Relaxed structures: Im-3m Na(100) on P63/mcm Y5Si3(10-10)

6 cells of Na(100) on 2 of Y5Si3(10-10), with [001] along [1-210]; the film is strained by +1.6% and +0.8% in the plane and −1.2% along its normal. The learned potential PET-MAD placed the film on the substrate, for up to three pairs of terminations. DFT then relaxed up to 6 Å on each side of the interface, with the rest of the substrate held and the rest of the film rigid, and the same atoms of each slab alone.

The interface (Na36Si24Y40), relaxed in r2SCAN+rVV10:
100
Lattice="0 8.4368 0 -12.7556 0 0 0 0 38.4" pbc="T T F"
Y -7.973 1.085 6.761
Y -1.595 1.085 6.761
Y -11.158 7.353 6.759
Y -4.78 7.353 6.759
Y -12.753 4.222 7.335
Y -9.56 4.218 7.328
Y -6.375 4.222 7.335
Y -3.182 4.218 7.328
Si -11.155 1.629 7.604
Si -4.778 1.629 7.604
Si -7.974 6.803 7.609
Si -1.596 6.803 7.609
Si -7.971 2.568 9.261
Si -1.594 2.568 9.261
Si -11.155 5.871 9.262
Si -4.777 5.871 9.262
Y -12.753 -0.001 9.702
Y -9.564 0.003 9.703
Y -6.375 -0.001 9.702
Y -3.186 0.003 9.703
Y -11.162 3.181 10.359
Y -4.784 3.181 10.359
Y -7.974 5.257 10.36
Y -1.596 5.257 10.36
Si -11.161 0.895 12.132
Si -4.783 0.895 12.132
Y -7.972 2.165 12.132
Y -1.594 2.165 12.132
Y -11.161 6.272 12.132
Y -4.783 6.272 12.132
Si -7.972 7.542 12.132
Si -1.594 7.542 12.132
Y -11.161 3.192 13.91
Y -4.783 3.192 13.91
Y -7.972 5.245 13.91
Y -1.594 5.245 13.91
Y -9.567 0 14.568
Y -6.378 0 14.568
Y -3.189 0 14.568
Y 0 0 14.568
Si -7.955 2.553 14.985
Si -1.6 2.558 14.995
Si -11.174 5.885 14.982
Si -4.78 5.881 15.004
Si -4.786 1.635 16.62
Si -11.152 1.657 16.619
Si -7.981 6.785 16.623
Si -1.598 6.797 16.612
Y -9.567 4.218 16.933
Y -12.751 4.214 16.978
Y -6.381 4.229 16.988
Y -3.191 4.217 16.995
Y -7.972 1.03 17.618
Y -1.576 1.054 17.636
Y -11.168 7.415 17.611
Y -4.792 7.389 17.679
Si -7.981 3.236 19.276
Si -1.566 3.287 19.316
Si -4.794 5.139 19.338
Si -11.149 5.211 19.262
Y -1.57 6.154 19.44
Y -4.816 2.267 19.454
Y -11.02 2.354 19.469
Y -8.142 6.089 19.467
Na -1.723 0.927 21.115
Na -7.822 0.818 21.184
Na -11.331 7.666 21.182
Na -4.798 7.356 21.359
Na -3.145 4.207 21.837
Na -12.432 4.321 21.835
Na -6.613 4.181 21.885
Na -9.288 6.123 23.32
Na -9.834 2.222 23.427
Na -4.896 1.664 23.537
Na -1.281 6.747 23.579
Na -0.913 2.027 24.114
Na -7.342 8.292 25.377
Na -7.267 4.093 25.547
Na -3.291 4.307 25.542
Na -11.617 4.381 25.648
Na -11.43 8.269 25.585
Na -3.24 8.3 25.85
Na -9.502 2.054 27.712
Na -5.25 2.054 27.712
Na -0.998 2.054 27.712
Na -9.502 6.273 27.712
Na -5.25 6.273 27.712
Na -0.998 6.273 27.712
Na -11.64 4.149 29.768
Na -7.388 4.149 29.768
Na -3.136 4.149 29.768
Na -11.64 8.367 29.768
Na -7.388 8.367 29.768
Na -3.136 8.367 29.768
Na -9.514 2.044 31.833
Na -5.262 2.044 31.833
Na -1.01 2.044 31.833
Na -9.514 6.262 31.833
Na -5.262 6.262 31.833
Na -1.01 6.262 31.833

The strained slab of Im-3m Na(100) alone (Na36), relaxed in r2SCAN+rVV10:
36
Lattice="0 8.4368 0 -12.7556 0 0 0 0 24" pbc="T T F"
Na -11.62 4.169 6.845
Na -7.368 4.169 6.845
Na -3.116 4.169 6.845
Na -11.62 8.388 6.845
Na -7.368 8.388 6.845
Na -3.116 8.388 6.845
Na -9.496 2.058 8.96
Na -5.244 2.058 8.96
Na -0.992 2.058 8.96
Na -9.496 6.276 8.96
Na -5.244 6.276 8.96
Na -0.992 6.276 8.96
Na -11.62 4.164 10.985
Na -7.368 4.164 10.985
Na -3.116 4.164 10.985
Na -11.62 8.383 10.985
Na -7.368 8.383 10.985
Na -3.116 8.383 10.985
Na -9.492 2.054 13.034
Na -5.24 2.054 13.034
Na -0.989 2.054 13.034
Na -9.492 6.272 13.034
Na -5.24 6.272 13.034
Na -0.989 6.272 13.034
Na -11.63 4.148 15.091
Na -7.378 4.148 15.091
Na -3.127 4.148 15.091
Na -11.63 8.367 15.091
Na -7.378 8.367 15.091
Na -3.127 8.367 15.091
Na -9.504 2.043 17.155
Na -5.252 2.043 17.155
Na -1 2.043 17.155
Na -9.504 6.262 17.155
Na -5.252 6.262 17.155
Na -1 6.262 17.155

The interface (Na36Si24Y40), relaxed in r2SCAN+rVV10:
100
Lattice="0 8.4368 0 -12.7556 0 0 0 0 38.4" pbc="T T F"
Y -11.173 2.402 6.717
Y -4.795 2.402 6.717
Y -7.967 6.036 6.719
Y -1.589 6.036 6.719
Si -7.977 3.218 6.909
Si -1.599 3.218 6.909
Si -11.164 5.213 6.914
Si -4.786 5.213 6.914
Y -7.974 1.034 8.552
Y -1.597 1.034 8.552
Y -11.163 7.401 8.554
Y -4.786 7.401 8.554
Y -9.565 4.219 9.248
Y -3.187 4.219 9.248
Y -6.377 4.215 9.25
Y 0.001 4.215 9.25
Si -11.155 1.646 9.538
Si -4.778 1.646 9.538
Si -7.971 6.79 9.54
Si -1.593 6.79 9.54
Si -7.972 2.544 11.211
Si -1.594 2.544 11.211
Si -11.162 5.892 11.212
Si -4.784 5.892 11.212
Y -9.567 0 11.63
Y -6.378 0 11.63
Y -3.189 0 11.63
Y 0 0 11.63
Y -11.161 3.192 12.287
Y -4.783 3.192 12.287
Y -7.972 5.245 12.287
Y -1.594 5.245 12.287
Si -11.161 0.895 14.066
Si -4.783 0.895 14.066
Y -7.972 2.165 14.066
Y -1.594 2.165 14.066
Y -11.161 6.272 14.066
Y -4.783 6.272 14.066
Si -7.972 7.542 14.066
Si -1.594 7.542 14.066
Y -11.109 3.181 15.847
Y -7.913 5.256 15.847
Y -4.729 3.184 15.859
Y -1.553 5.254 15.86
Y -6.391 0.079 16.5
Y -0.016 0.094 16.506
Y -9.583 8.345 16.51
Y -3.207 8.356 16.502
Si -8.057 2.564 16.936
Si -1.702 2.563 16.942
Si -11.274 5.874 16.942
Si -4.859 5.872 16.94
Si -11.071 1.609 18.502
Si -4.721 1.635 18.526
Si -7.895 6.826 18.51
Si -1.522 6.8 18.522
Y -9.573 4.35 18.838
Y -6.387 4.138 18.875
Y 0 4.052 18.877
Y -3.196 4.332 18.927
Y -1.725 1.02 19.48
Y -8.034 1.063 19.484
Y -11.34 7.382 19.501
Y -4.914 7.413 19.48
Na -10.821 2.006 21.426
Na -8.418 6.496 21.439
Na -4.8 2.084 21.517
Na -1.665 6.362 21.521
Na -1.243 2.878 22.316
Na -5.222 5.54 22.301
Na -7.898 3.443 22.604
Na -11.332 5.023 22.625
Na -7.293 0.192 23.484
Na -11.892 8.292 23.496
Na -3.234 8.432 23.73
Na -3.217 4.247 24.369
Na -9.75 2.183 25.547
Na -9.452 6.29 25.543
Na -5.537 2.182 25.742
Na -0.9 6.294 25.746
Na -0.9 2.078 25.824
Na -5.564 6.386 25.817
Na -11.729 0.016 27.848
Na -7.477 0.016 27.848
Na -3.225 0.016 27.848
Na -11.729 4.234 27.848
Na -7.477 4.234 27.848
Na -3.225 4.234 27.848
Na -9.615 2.111 29.904
Na -5.363 2.111 29.904
Na -1.111 2.111 29.904
Na -9.615 6.329 29.904
Na -5.363 6.329 29.904
Na -1.111 6.329 29.904
Na -11.741 0.005 31.969
Na -7.489 0.005 31.969
Na -3.237 0.005 31.969
Na -11.741 4.224 31.969
Na -7.489 4.224 31.969
Na -3.237 4.224 31.969

The interface (Na36Si24Y40), relaxed in r2SCAN+rVV10:
100
Lattice="0 8.4368 0 -12.7556 0 0 0 0 38.4" pbc="T T F"
Si -7.964 2.404 6.629
Si -1.586 2.404 6.629
Si -11.147 6.027 6.631
Si -4.77 6.027 6.631
Y -9.567 0.005 7.038
Y -3.19 0.005 7.038
Y -6.379 8.428 7.038
Y -0.001 8.428 7.038
Y -11.176 3.236 7.469
Y -4.799 3.236 7.469
Y -7.991 5.195 7.468
Y -1.613 5.195 7.468
Si -11.165 0.955 9.396
Si -4.787 0.955 9.396
Y -7.975 2.166 9.429
Y -1.597 2.166 9.429
Y -11.162 6.266 9.428
Y -4.785 6.266 9.428
Si -7.978 7.477 9.396
Si -1.6 7.477 9.396
Y -11.165 3.198 11.182
Y -4.788 3.198 11.182
Y -7.971 5.238 11.182
Y -1.594 5.238 11.182
Y -9.567 0 11.838
Y -6.378 0 11.838
Y -3.189 0 11.838
Y 0 0 11.838
Si -7.972 2.557 12.28
Si -1.594 2.557 12.28
Si -11.161 5.88 12.28
Si -4.783 5.88 12.28
Si -11.161 1.662 13.83
Si -4.783 1.662 13.83
Si -7.972 6.775 13.83
Si -1.594 6.775 13.83
Y -9.567 4.218 14.273
Y -6.378 4.218 14.273
Y -3.189 4.218 14.273
Y 0 4.218 14.273
Y -7.976 1.018 14.927
Y -1.593 1.031 14.919
Y -11.146 7.41 14.946
Y -4.79 7.412 14.936
Y -11.192 2.031 16.706
Y -4.773 2.031 16.682
Si -7.977 3.296 16.693
Si -1.585 3.317 16.681
Si -11.148 5.128 16.711
Si -4.82 5.138 16.694
Y -7.966 6.377 16.731
Y -1.586 6.419 16.685
Y -7.979 0.961 18.519
Y -1.672 1.05 18.555
Y -11.215 7.415 18.631
Y -4.768 7.414 18.618
Y -3.191 4.29 19.008
Y -9.556 4.14 19.06
Y -6.378 4.107 19.056
Y -12.752 4.241 19.065
Si -11.277 1.762 19.547
Si -4.634 1.782 19.481
Si -1.575 6.714 19.489
Si -7.885 6.673 19.63
Na -0.399 0.259 21.543
Na -6.206 0.575 21.58
Na -9.522 0.71 21.634
Na -5.447 5.725 21.843
Na -9.877 5.932 21.857
Na -1.418 5.422 22.122
Na -3.401 2.574 22.208
Na -11.697 3.098 22.567
Na -7.681 3.351 22.941
Na -3.331 7.648 23.735
Na -7.615 7.278 24.175
Na -11.806 7.309 24.27
Na -1.193 1.394 25.387
Na -9.682 1.28 25.521
Na -5.469 1.28 25.513
Na -5.226 5.035 25.471
Na -9.744 4.958 25.632
Na -1.291 5.059 25.625
Na -11.814 3.144 27.723
Na -7.563 3.144 27.723
Na -3.311 3.144 27.723
Na -11.814 7.363 27.723
Na -7.563 7.363 27.723
Na -3.311 7.363 27.723
Na -9.7 1.02 29.779
Na -5.449 1.02 29.779
Na -1.197 1.02 29.779
Na -9.7 5.239 29.779
Na -5.449 5.239 29.779
Na -1.197 5.239 29.779
Na -11.826 3.134 31.844
Na -7.574 3.134 31.844
Na -3.322 3.134 31.844
Na -11.826 7.352 31.844
Na -7.574 7.352 31.844
Na -3.322 7.352 31.844
